Relaxed point defects in RbAgZrS3 (Cmc21)

Each is one defect in a periodic cell, named by the atoms that it adds and removes. Nearby atoms may have rearranged, and its site needn't be the most stable one. Unless it was free, the lattice is the bulk crystal's, which may come from another functional.

Ag in place of one Zr atom (Ag11Rb10S30Zr9, charge -2, atomic moments summing to 0.8 μB), loosely relaxed in r2SCAN:
60
Lattice="0 0 10.4855 -9.5645 -7.4287 0 9.5645 -7.4287 0" pbc="T T T"
Zr -5.754 -7.393 0.278
Zr 5.757 -7.395 0.277
Zr -1.919 -7.244 0.285
Zr 1.921 -7.246 0.285
Ag 0 -13.827 0.352
S -3.684 -9.07 0.357
S 3.687 -9.072 0.36
S 0 -9.043 0.356
S -2.327 -1.91 0.474
S 2.33 -1.909 0.476
Ag -8.071 -7.908 2.27
Ag 8.071 -7.91 2.27
Rb 0.001 -3.699 2.373
Rb -1.963 -11.18 2.49
Rb 1.965 -11.181 2.494
Ag -3.783 -8.097 2.635
Ag 0 -8.104 2.64
Ag 3.785 -8.096 2.637
S -5.813 -6.58 2.625
S 5.815 -6.58 2.625
S -1.897 -6.405 2.578
S 1.898 -6.405 2.578
Rb -3.887 -3.807 2.694
Rb 3.889 -3.808 2.696
S -0.001 -13.653 3.129
S -1.912 -1.699 4.66
S 1.914 -1.698 4.659
S -3.793 -9.24 4.799
S 0.001 -9.246 4.796
S 3.796 -9.241 4.8
Zr -5.764 -7.561 5.461
Zr -1.909 -7.598 5.493
Zr 1.913 -7.599 5.494
Zr 5.767 -7.562 5.462
Zr 0.001 -0.121 5.483
S -3.802 -5.804 5.609
S 0.002 -5.809 5.586
S 3.805 -5.805 5.609
S -1.987 -13.212 5.744
S 1.989 -13.212 5.743
S -5.696 -8.489 7.727
S 5.699 -8.49 7.728
S 0.002 -1.039 7.735
Rb -3.845 -11.133 7.787
Rb 3.848 -11.133 7.79
S -1.889 -8.465 7.754
S 1.893 -8.465 7.756
Ag -3.807 -6.8 7.893
Ag 0.002 -6.771 7.865
Ag 3.811 -6.8 7.894
Rb -1.905 -3.645 7.853
Rb 1.907 -3.644 7.864
Rb 0.001 -11.193 7.963
Ag -7.615 -6.886 8.008
Ag 7.619 -6.887 8.009
S -2.216 -12.96 10.047
S 2.216 -12.959 10.047
S 0.002 -5.622 10.02
S -3.776 -5.657 10.061
S 3.777 -5.658 10.061

Zr in place of one S atom (Ag10Rb10S29Zr11, charge +2), loosely relaxed in r2SCAN:
60
Lattice="0 0 10.4855 -9.5645 -7.4287 0 9.5645 -7.4287 0" pbc="T T T"
Zr 5.886 -7.274 0.049
Zr -2.124 -7.436 0.216
Zr 0.025 -14.774 0.346
S 3.362 -8.841 0.343
Zr -5.813 -7.3 0.322
S -1.94 -1.673 0.395
S 1.896 -1.681 0.426
S -3.983 -9.136 0.555
Zr 2.398 -6.51 0.603
Ag 0.014 -8.295 2.069
S 5.54 -6.438 2.325
Rb -1.966 -11.268 2.489
S -0.076 -14.004 2.646
S -5.789 -6.415 2.592
S -1.892 -6.378 2.586
Rb -3.902 -3.763 2.579
Ag 3.713 -8.172 2.745
Ag -7.637 -8.132 2.714
Ag 7.38 -8.076 2.692
Ag -3.882 -8.03 2.728
Rb -0.071 -3.625 2.738
Rb 1.839 -11.296 2.791
S 1.83 -6.28 2.97
Rb 3.919 -3.694 3.013
S -0.058 -9.024 4.551
Zr -1.893 -7.237 4.85
S 3.794 -9.249 4.879
S -3.682 -9.111 4.916
S -1.965 -1.832 4.857
S 1.979 -1.804 4.911
Zr 1.909 -7.437 5.235
Zr 0 -0.229 5.525
S 1.933 -13.29 5.639
Zr 5.695 -7.659 5.624
Zr -5.685 -7.556 5.628
S 7.587 -5.899 5.557
S 3.875 -5.834 5.745
S -3.807 -5.764 5.763
S -0.012 -5.706 5.751
Rb -0.077 -11.207 7.035
S 1.799 -8.641 7.517
Ag -0.561 -7.138 7.574
Rb -3.758 -11.076 7.653
Rb 1.935 -3.632 7.817
S -0.002 -1.003 7.826
Rb 3.869 -11.216 7.871
S -5.626 -8.351 7.916
Ag -3.38 -7.05 7.892
Ag 7.63 -6.791 7.866
Rb -1.913 -3.665 7.923
S 5.649 -8.379 7.969
Ag 3.429 -6.873 8.023
Ag -7.645 -6.783 7.954
S -1.52 -8.989 8.858
Zr 0.906 -8.61 9.809
S 4.138 -5.348 9.823
S -1.824 -13.093 10.039
S 0.15 -6.128 9.962
S -3.842 -5.723 10.024
S 1.85 -13.063 10.124

Zr in place of one S atom (Ag10Rb10S29Zr11, charge +4), relaxed in r2SCAN:
60
Lattice="0 0 10.4855 -9.5645 -7.4287 0 9.5645 -7.4287 0" pbc="T T T"
Zr 5.781 -7.246 0.141
Zr -0.121 -14.611 0.248
Zr -5.554 -7.591 0.176
Zr -1.929 -7.375 0.189
S 3.125 -9.013 0.34
S -1.924 -1.563 0.35
S 1.822 -1.456 0.294
Zr 1.937 -6.741 0.52
S -3.833 -9.229 0.634
Ag 0.074 -8.53 1.894
S -5.709 -6.317 2.235
S 5.552 -6.619 2.48
S -0.029 -13.889 2.56
Ag -7.561 -7.992 2.646
S -1.855 -6.488 2.598
Rb 0.004 -3.594 2.641
Rb -2.063 -11.359 2.668
Ag 3.591 -8.191 2.68
Ag 7.579 -8.08 2.695
Rb -3.77 -3.775 2.709
Ag -4.006 -8.02 2.812
Rb 1.948 -11.36 2.895
S 1.807 -6.348 2.884
Rb 3.868 -3.779 2.94
S 0.002 -9.075 4.387
S 3.806 -9.272 4.856
Zr -1.845 -7.352 4.851
S -1.893 -1.812 4.887
S 1.999 -1.703 4.858
S -3.703 -9.143 4.982
Zr 1.913 -7.536 5.295
S 7.527 -5.888 5.517
Zr 0.007 -0.152 5.513
S 2.001 -13.235 5.633
Zr 5.704 -7.662 5.599
Zr -5.68 -7.516 5.665
S 3.789 -5.864 5.699
S -3.701 -5.817 5.757
S -0.024 -5.926 5.928
Rb -0.2 -11.162 6.723
Rb 4.06 -11.232 7.736
S 1.856 -8.774 7.669
Ag -3.137 -7.129 7.832
Rb 1.887 -3.542 7.796
Rb -3.919 -11.054 7.882
Ag 7.571 -6.672 7.878
Rb -1.818 -3.576 7.888
S 0.038 -0.757 7.87
S 5.663 -8.361 7.965
S -5.688 -8.16 8.011
Ag 3.563 -6.871 7.951
Ag -7.645 -6.47 8.091
Ag 0.07 -7.016 8.161
S -1.402 -9.07 8.896
Zr 0.942 -9.771 9.777
S 1.218 -12.227 9.856
S -3.707 -5.847 9.928
S 3.82 -5.51 10.029
S -2.106 -12.997 10.086
S -0.098 -5.566 10.155

Zr in place of one S atom (Ag10Rb10S29Zr11, charge +6), relaxed in r2SCAN:
60
Lattice="0 0 10.4855 -9.5645 -7.4287 0 9.5645 -7.4287 0" pbc="T T T"
S 1.134 -12.818 0.21
Zr -1.688 -7.369 0.195
Zr 5.546 -7.302 0.195
S -3.663 -9.311 0.263
Zr 1.921 -7.279 0.305
S -2.032 -1.774 0.335
S 0.075 -9.118 0.366
S 3.795 -9.081 0.405
S -7.838 -8.76 0.703
Zr -7.755 -6.708 2.159
S -5.458 -6.453 2.197
S -2.073 -6.665 2.54
S 5.975 -6.51 2.519
Rb -1.678 -11.27 2.603
Ag -3.911 -8.414 2.576
Ag 7.742 -8.252 2.578
S 1.934 -6.5 2.618
Rb -0.296 -4.169 2.577
Rb 2.032 -10.67 2.727
Ag -0.04 -8.068 2.65
Ag 3.994 -7.988 2.685
Rb 4.037 -4.072 2.684
Rb -3.846 -3.71 2.656
Ag 1.699 -1.893 3.006
S 1.571 -13.409 4.535
S -1.872 -1.779 4.796
S -3.948 -9.207 4.869
S -0.028 -9.136 4.87
S 3.835 -9.121 4.88
S 1.874 -1.845 5.275
Zr -5.665 -7.572 5.386
Zr -1.848 -7.461 5.439
S -4.004 -5.712 5.439
S -1.868 -13.178 5.467
Zr 1.89 -7.463 5.55
Zr 5.619 -7.45 5.504
Zr -0.178 -0.191 5.513
S -0.05 -5.697 5.606
S 3.818 -5.691 5.642
Rb -3.927 -10.99 7.727
Ag -3.886 -6.582 7.714
Rb -0.078 -10.881 7.805
S -1.998 -8.284 7.756
S 1.891 -8.264 7.844
S 5.766 -8.285 7.811
Ag 7.595 -6.523 7.753
Rb -1.908 -3.607 7.759
Rb 3.832 -10.882 7.911
S -5.905 -8.109 7.885
Ag -0.088 -6.687 7.887
Ag 3.851 -6.672 7.924
S 0.045 -0.75 7.927
Rb 1.88 -3.681 8.067
Ag -7.619 -6.602 8.699
S -2.116 -13.035 10.009
S -3.714 -5.713 10.01
S 0.004 -5.629 10.108
S 3.789 -5.595 10.131
Zr 9.043 -7.435 10.187
Zr -5.22 -7.57 10.329

Zr in place of one S atom (Ag10Rb10S29Zr11, charge +3, atomic moments summing to 0.6 μB), loosely relaxed in r2SCAN:
60
Lattice="0 0 10.4855 -9.5645 -7.4287 0 9.5645 -7.4287 0" pbc="T T T"
Zr -0.121 -14.549 0.245
Zr -5.538 -7.562 0.195
Zr -1.89 -7.355 0.182
Zr 5.739 -7.274 0.163
S 3.259 -9.07 0.347
S -1.919 -1.553 0.343
S 1.819 -1.416 0.287
Zr 1.928 -6.839 0.454
S -3.839 -9.221 0.636
Ag 0.028 -8.538 1.953
S -5.708 -6.326 2.287
S 5.577 -6.609 2.5
S -0.033 -13.868 2.571
Rb -2.068 -11.337 2.65
S -1.861 -6.491 2.615
Rb 0.019 -3.627 2.611
Ag 3.621 -8.194 2.669
Ag 7.606 -8.09 2.686
Ag -7.579 -7.999 2.65
Rb -3.772 -3.772 2.697
Ag -4.011 -8.04 2.826
Rb 1.944 -11.341 2.867
S 1.793 -6.42 2.854
Rb 3.836 -3.815 2.893
S -0.023 -9.092 4.455
S 3.816 -9.275 4.849
Zr -1.842 -7.344 4.87
S -1.886 -1.814 4.879
S 1.997 -1.715 4.858
S -3.715 -9.152 4.991
Zr 1.913 -7.529 5.264
S 7.537 -5.887 5.517
Zr 0.005 -0.153 5.509
S 2.004 -13.24 5.636
Zr 5.692 -7.654 5.586
Zr -5.68 -7.525 5.669
S 3.802 -5.85 5.696
S -3.711 -5.818 5.781
S -0.008 -5.876 5.864
Rb -0.182 -11.192 6.796
S 1.86 -8.758 7.631
Rb 4.034 -11.223 7.762
Ag -3.115 -7.139 7.848
Rb 1.89 -3.546 7.814
Rb -3.918 -11.058 7.902
S 5.66 -8.371 7.937
Ag 3.556 -6.868 7.949
Ag 7.569 -6.682 7.877
Rb -1.826 -3.575 7.893
S 0.037 -0.764 7.86
S -5.686 -8.164 8.014
Ag 0.011 -6.985 8.089
Ag -7.646 -6.465 8.111
S -1.412 -9.034 8.867
Zr 0.967 -9.67 9.807
S 1.22 -12.235 9.891
S -3.725 -5.833 9.938
S 3.824 -5.527 10.021
S -2.141 -13.006 10.08
S -0.105 -5.56 10.142

Zr in place of one S atom (Ag10Rb10S29Zr11, charge +5, atomic moments summing to 0.5 μB), loosely relaxed in r2SCAN:
60
Lattice="0 0 10.4855 -9.5645 -7.4287 0 9.5645 -7.4287 0" pbc="T T T"
S 1.141 -12.81 0.19
Zr -1.727 -7.346 0.207
Zr 5.558 -7.346 0.237
S -3.694 -9.289 0.253
Zr 1.903 -7.275 0.306
S 0.041 -9.108 0.369
S 3.756 -9.094 0.402
S -2.028 -1.765 0.417
S -7.754 -8.732 0.625
Zr -7.888 -6.701 2.181
S -5.534 -6.491 2.254
Rb -1.701 -11.322 2.543
S -2.094 -6.656 2.545
Ag -3.928 -8.42 2.565
Ag 8.335 -8.015 2.589
S 6.027 -6.659 2.561
S 1.91 -6.489 2.618
Rb -0.324 -4.155 2.61
Rb -3.857 -3.678 2.635
Rb 2.012 -10.688 2.727
Ag -0.065 -8.071 2.654
Ag 3.947 -7.997 2.689
Rb 4.089 -4.115 2.711
Ag 1.686 -1.892 2.939
S 1.671 -13.383 4.634
S -1.906 -1.751 4.73
S -3.95 -9.189 4.865
S -0.041 -9.144 4.87
S 3.801 -9.132 4.887
S 1.894 -1.865 5.217
Zr -5.695 -7.541 5.378
Zr -0.159 -0.184 5.443
S -1.872 -13.171 5.464
Zr -1.874 -7.47 5.453
Zr 5.64 -7.475 5.475
S -3.978 -5.71 5.459
Zr 1.881 -7.471 5.559
S -0.06 -5.702 5.612
S 3.816 -5.711 5.644
Rb -3.938 -10.995 7.717
Ag -3.887 -6.578 7.743
Ag 7.605 -6.552 7.74
Rb -1.901 -3.582 7.742
Rb -0.09 -10.899 7.809
S -2.009 -8.291 7.767
S 5.769 -8.314 7.787
Rb 3.824 -10.897 7.89
S 1.879 -8.264 7.857
S -5.917 -8.091 7.873
Ag -0.103 -6.679 7.894
Ag 3.867 -6.691 7.93
S 0.038 -0.75 7.895
Rb 1.883 -3.66 8.068
Ag -7.646 -6.582 8.654
S -2.141 -13.066 10.003
S -3.76 -5.698 10.038
S -0.017 -5.614 10.113
S 3.795 -5.619 10.147
Zr 9.05 -7.453 10.205
Zr -5.29 -7.559 10.376

Zr in place of one Rb atom (Ag10Rb9S30Zr11, charge +3), loosely relaxed in r2SCAN:
60
Lattice="0 0 10.4855 -9.5645 -7.4287 0 9.5645 -7.4287 0" pbc="T T T"
Zr -1.944 -7.232 0.035
Zr 1.956 -7.23 0.028
Zr -5.621 -7.256 0.234
Zr 5.641 -7.28 0.247
Zr -0.001 -0.228 0.318
S 0.002 -8.824 0.447
S -3.659 -8.979 0.485
S 3.659 -8.983 0.493
S 1.711 -2.261 0.577
S -1.731 -2.249 0.571
Zr -0.002 -4.089 1.22
S 1.728 -5.817 2.149
S -1.73 -5.823 2.156
S 0.001 -14.144 2.575
Rb -1.845 -11.311 2.647
Rb 1.844 -11.311 2.648
S -5.749 -6.672 2.585
S 5.747 -6.679 2.594
Ag -7.684 -8.38 2.673
Ag 7.684 -8.38 2.673
Ag -3.399 -7.779 2.7
Ag 3.387 -7.778 2.705
Ag -0.001 -7.746 2.74
Rb -4.045 -3.721 2.844
Rb 4.046 -3.72 2.841
S -3.709 -9.104 4.788
S 0.003 -9.079 4.794
S 3.713 -9.104 4.79
S -1.963 -1.826 4.946
S 1.972 -1.824 4.948
S 0.004 -5.735 5.505
S 1.904 -13.267 5.649
Zr -5.758 -7.578 5.564
Zr 5.766 -7.581 5.562
Zr -1.917 -7.495 5.603
Zr 1.924 -7.494 5.606
S -3.826 -5.756 5.615
S 3.833 -5.757 5.618
Zr 0.003 -0.245 5.578
S -1.898 -13.267 5.651
Ag 0.004 -6.728 7.735
Rb -1.991 -3.621 7.653
Rb 1.998 -3.62 7.661
Rb -3.733 -11.072 7.786
Rb 0.001 -11.108 7.781
Rb 3.736 -11.072 7.789
S -5.677 -8.417 7.903
S 5.684 -8.424 7.897
Ag -7.647 -6.818 7.911
Ag 7.649 -6.82 7.913
Ag -3.886 -6.654 7.905
Ag 3.894 -6.658 7.907
S 0.002 -1.059 7.898
S -1.919 -8.28 7.955
S 1.925 -8.279 7.959
S -0.005 -5.356 9.686
S -3.95 -5.558 10.084
S 3.966 -5.573 10.089
S -1.85 -13.37 10.187
S 1.848 -13.371 10.186

Zr in place of one Rb atom (Ag10Rb9S30Zr11, charge +2, atomic moments summing to 0.6 μB), loosely relaxed in r2SCAN:
60
Lattice="0 0 10.4855 -9.5645 -7.4287 0 9.5645 -7.4287 0" pbc="T T T"
Zr -1.855 -7.201 0.042
Zr 1.861 -7.199 0.041
Zr -5.498 -7.23 0.23
Zr 5.504 -7.239 0.235
Zr 0 -0.246 0.338
S -3.646 -8.991 0.482
S 3.646 -8.994 0.487
S 0.001 -8.912 0.492
S -1.712 -2.283 0.596
S 1.706 -2.287 0.605
Zr -0.004 -4.082 1.229
S -1.712 -5.839 2.198
S 1.713 -5.836 2.195
S 0 -14.167 2.599
Rb -1.845 -11.308 2.577
Rb 1.844 -11.308 2.577
S -5.71 -6.638 2.591
S 5.712 -6.646 2.596
Ag 7.623 -8.351 2.664
Ag -7.619 -8.344 2.667
Ag -3.378 -7.804 2.691
Ag 0.004 -7.795 2.735
Ag 3.37 -7.802 2.694
Rb -4.041 -3.714 2.806
Rb 4.041 -3.715 2.805
S -3.713 -9.107 4.787
S 0.002 -9.092 4.81
S 3.715 -9.108 4.786
S -1.974 -1.82 4.942
S 1.981 -1.819 4.943
S 0.003 -5.731 5.508
S -1.897 -13.261 5.647
S 1.902 -13.259 5.648
Zr -5.751 -7.567 5.553
Zr 5.755 -7.569 5.55
Zr -1.913 -7.497 5.594
Zr 1.919 -7.497 5.595
S -3.821 -5.746 5.611
S 3.826 -5.747 5.613
Zr 0.003 -0.242 5.559
Ag 0.002 -6.716 7.734
Rb -1.999 -3.615 7.673
Rb 2.007 -3.614 7.679
Rb -3.724 -11.069 7.818
Rb 3.728 -11.068 7.815
Rb 0.002 -11.123 7.892
S -5.658 -8.407 7.89
S 5.664 -8.411 7.886
S -1.91 -8.285 7.937
S 1.914 -8.285 7.938
Ag -7.651 -6.83 7.901
Ag 7.655 -6.831 7.901
Ag -3.874 -6.639 7.904
Ag 3.883 -6.643 7.905
S 0.002 -1.076 7.872
S 0.001 -5.384 9.709
S -3.91 -5.501 10.064
S 3.918 -5.506 10.066
S -7.7 -5.995 10.192
S 7.702 -5.994 10.192

Zr in place of one Ag atom (Ag9Rb10S30Zr11, charge +3), loosely relaxed in r2SCAN:
60
Lattice="0 0 10.4855 -9.5645 -7.4287 0 9.5645 -7.4287 0" pbc="T T T"
Zr 0.002 -14.74 0.313
Zr -5.781 -7.348 0.313
Zr 5.784 -7.349 0.312
S -3.783 -9.066 0.382
S 3.785 -9.067 0.381
S -1.92 -1.666 0.391
S 1.924 -1.666 0.391
S 0.002 -8.911 0.728
S -1.889 -6.254 2.272
S 1.892 -6.255 2.274
S 0.001 -13.952 2.616
Rb -1.951 -11.357 2.609
Rb 1.954 -11.356 2.61
S -5.611 -6.574 2.623
S 5.615 -6.574 2.623
Rb -3.895 -3.696 2.585
Rb 3.899 -3.696 2.585
Rb 0.002 -3.569 2.584
Ag -7.591 -8.107 2.679
Ag -3.476 -8.079 2.706
Ag 3.483 -8.079 2.704
Ag 7.595 -8.108 2.679
Zr 0.001 -7.625 2.817
S 0.001 -9.279 4.667
S -3.815 -9.29 4.814
S 3.818 -9.289 4.814
S -1.899 -1.796 4.867
S 1.901 -1.795 4.867
S 0.001 -6.052 5.232
Zr -5.815 -7.572 5.5
Zr 5.818 -7.572 5.5
S -1.934 -13.208 5.635
S 1.936 -13.208 5.636
Zr -2.079 -7.684 5.595
Zr 2.081 -7.684 5.596
S -3.746 -5.837 5.581
S 3.749 -5.838 5.581
Zr 0 -0.121 5.562
Ag 0.001 -6.722 7.631
S -5.708 -8.405 7.791
S 5.712 -8.404 7.792
Rb -1.906 -3.587 7.828
Rb 1.908 -3.587 7.826
Rb 0.001 -11.181 7.896
Rb -3.835 -11.1 7.891
Rb 3.838 -11.099 7.891
S -1.909 -8.422 7.921
S 1.911 -8.422 7.922
Ag -7.59 -6.746 7.93
Ag -3.829 -6.709 7.882
Ag 3.832 -6.71 7.882
Ag 7.593 -6.745 7.928
S 0.001 -0.912 7.857
S 0.002 -5.678 9.83
S -1.93 -13.096 10.133
S 1.933 -13.095 10.134
S -3.873 -5.62 10.058
S 3.877 -5.621 10.058
Zr -2.038 -7.279 10.358
Zr 2.041 -7.278 10.359

Zr in place of one Ag atom (Ag9Rb10S30Zr11, charge +2, atomic moments summing to 0.6 μB), relaxed in r2SCAN:
60
Lattice="0 0 10.4855 -9.5645 -7.4287 0 9.5645 -7.4287 0" pbc="T T T"
Zr 0.002 -14.735 0.311
Zr -5.759 -7.336 0.308
Zr 5.761 -7.337 0.308
S -3.791 -9.063 0.394
S 3.794 -9.064 0.394
S -1.92 -1.656 0.389
S 1.923 -1.656 0.389
S 0.002 -8.912 0.739
S -1.87 -6.219 2.246
S 1.873 -6.218 2.245
S 0.002 -13.939 2.612
Rb -1.951 -11.338 2.614
Rb 1.954 -11.338 2.614
S -5.61 -6.556 2.613
S 5.614 -6.557 2.613
Rb -3.888 -3.693 2.575
Rb 3.892 -3.694 2.575
Rb 0.002 -3.559 2.587
Ag -7.586 -8.096 2.677
Ag 7.59 -8.097 2.676
Ag -3.451 -8.041 2.702
Ag 3.454 -8.042 2.702
Zr 0.002 -7.628 2.894
S -3.849 -9.283 4.79
S 0 -9.326 4.753
S 3.851 -9.283 4.789
S -1.895 -1.793 4.86
S 1.898 -1.793 4.86
S 0.001 -6.048 5.267
Zr -5.785 -7.576 5.509
Zr 5.787 -7.577 5.508
S -1.931 -13.217 5.633
S 1.933 -13.216 5.634
Zr -2.04 -7.71 5.574
Zr 2.042 -7.71 5.573
S -3.763 -5.851 5.581
S 3.766 -5.852 5.58
Zr 0.002 -0.127 5.562
Ag 0.002 -6.733 7.65
S -5.71 -8.417 7.795
S 5.714 -8.416 7.795
Rb -1.914 -3.608 7.806
Rb 1.916 -3.609 7.803
Rb 0.002 -11.167 7.89
Rb -3.832 -11.106 7.872
Rb 3.835 -11.106 7.871
S -1.904 -8.434 7.928
S 1.907 -8.434 7.928
Ag -7.594 -6.752 7.926
Ag 7.599 -6.752 7.925
Ag -3.813 -6.73 7.883
Ag 3.816 -6.73 7.883
S 0.002 -0.93 7.855
S 0.002 -5.66 9.829
S -3.876 -5.626 10.05
S 3.88 -5.626 10.049
S -1.925 -13.093 10.125
S 1.928 -13.092 10.126
Zr -1.996 -7.288 10.394
Zr 1.999 -7.287 10.393

One Rb vacancy (Ag20Rb19S60Zr20, charge -1), relaxed in r2SCAN:
119
Lattice="0 -14.8574 0 -9.5645 -7.4287 10.4855 -9.5645 -7.4287 -10.4855" pbc="T T T"
Zr -9.564 -22.112 -10.212
S -9.564 -16.547 -10.139
S -9.566 -21.277 -7.926
Rb -11.497 -18.634 -7.888
Rb -7.63 -18.635 -7.889
S -11.423 -13.957 -7.893
S -7.706 -13.958 -7.892
Ag -11.426 -22.986 -7.843
Ag -9.565 -15.66 -7.835
Ag -7.707 -8.128 -7.843
S -13.403 -16.65 -5.646
S -9.564 -16.689 -5.623
S -5.725 -16.651 -5.646
S -11.473 -9.164 -5.626
S -7.656 -9.163 -5.626
Zr -13.378 -22.398 -4.961
Zr -11.462 -15.005 -4.976
Zr -7.667 -15.005 -4.976
Zr -9.566 -7.536 -4.958
Zr -5.752 -7.538 -4.962
S -11.482 -20.601 -4.865
S -7.648 -20.601 -4.867
S -13.377 -13.22 -4.89
S -9.564 -13.235 -4.881
S -5.751 -13.22 -4.889
Rb -15.286 -25.935 -2.657
S -13.387 -23.238 -2.674
S -15.307 -15.817 -2.689
S -11.484 -15.836 -2.681
S -7.644 -15.837 -2.681
S -3.819 -15.817 -2.688
Rb -11.466 -11.068 -2.682
Rb -7.665 -11.069 -2.684
Rb -3.844 -11.076 -2.657
S -9.565 -8.365 -2.665
S -5.742 -8.379 -2.675
Ag -15.321 -21.592 -2.596
Ag -11.484 -21.564 -2.586
Rb -13.406 -18.506 -2.645
Rb -9.565 -18.502 -2.63
Rb -5.722 -18.505 -2.646
Ag -13.383 -14.16 -2.6
Ag -9.564 -14.176 -2.598
Ag -5.744 -14.162 -2.6
Ag -7.645 -6.706 -2.589
Ag -3.81 -6.733 -2.597
S -17.21 -27.885 -0.415
S -15.334 -20.505 -0.403
S -11.486 -20.48 -0.395
S -7.644 -20.48 -0.397
S -13.376 -13.056 -0.416
S -9.563 -13.068 -0.417
S -5.753 -13.058 -0.416
S -1.918 -13.026 -0.415
S -3.795 -5.647 -0.403
Zr -17.241 -22.167 0.303
Zr -13.409 -22.135 0.282
Zr -9.565 -22.127 0.28
S -13.411 -16.482 0.345
S -9.565 -16.506 0.349
S -5.716 -16.483 0.346
S -17.217 -16.439 0.333
Zr -15.317 -14.689 0.282
Zr -11.479 -14.723 0.266
Zr -7.648 -14.724 0.267
Zr -3.81 -14.688 0.282
Zr -5.72 -7.277 0.28
Zr -1.886 -7.31 0.301
S -1.911 -1.582 0.333
S -15.295 -23.932 0.364
S -3.834 -9.073 0.363
S -11.476 -9.048 0.373
S -7.653 -9.049 0.372
S -13.425 -21.289 2.566
S -9.565 -21.289 2.568
Rb -15.597 -18.648 2.589
Rb -11.521 -18.622 2.595
Rb -7.608 -18.623 2.594
Ag -13.416 -15.568 2.638
Ag -9.567 -15.563 2.635
Ag -5.713 -15.57 2.638
S -15.316 -13.888 2.576
S -11.485 -13.901 2.556
S -7.645 -13.903 2.558
S -3.813 -13.887 2.575
Rb -13.376 -11.203 2.588
Rb -9.562 -11.206 2.594
Rb -5.749 -11.203 2.589
Ag -7.633 -8.083 2.65
Ag -3.821 -8.125 2.65
S -5.703 -6.431 2.564
Rb -3.531 -3.791 2.587
Ag -15.309 -22.984 2.651
Ag -11.495 -22.942 2.651
S -9.565 -16.655 4.824
S -13.414 -16.635 4.835
S -5.715 -16.636 4.836
S -11.47 -9.204 4.826
S -7.658 -9.203 4.824
Zr -13.393 -22.417 5.512
Zr -11.479 -15.003 5.507
Zr -7.651 -15.004 5.507
Zr -5.736 -7.559 5.512
Zr -9.565 -7.544 5.506
S -11.481 -20.626 5.599
S -7.648 -20.626 5.598
S -13.37 -13.204 5.607
S -9.564 -13.219 5.605
S -5.759 -13.206 5.608
Rb -9.565 -18.511 7.82
S -7.647 -15.851 7.784
S -11.483 -15.849 7.784
S -9.563 -8.372 7.793
Ag -11.481 -21.568 7.89
Ag -9.564 -14.185 7.884
Rb -11.461 -11.074 7.865
Rb -7.669 -11.073 7.865
Ag -7.644 -6.712 7.888
S -9.564 -13.104 10.073
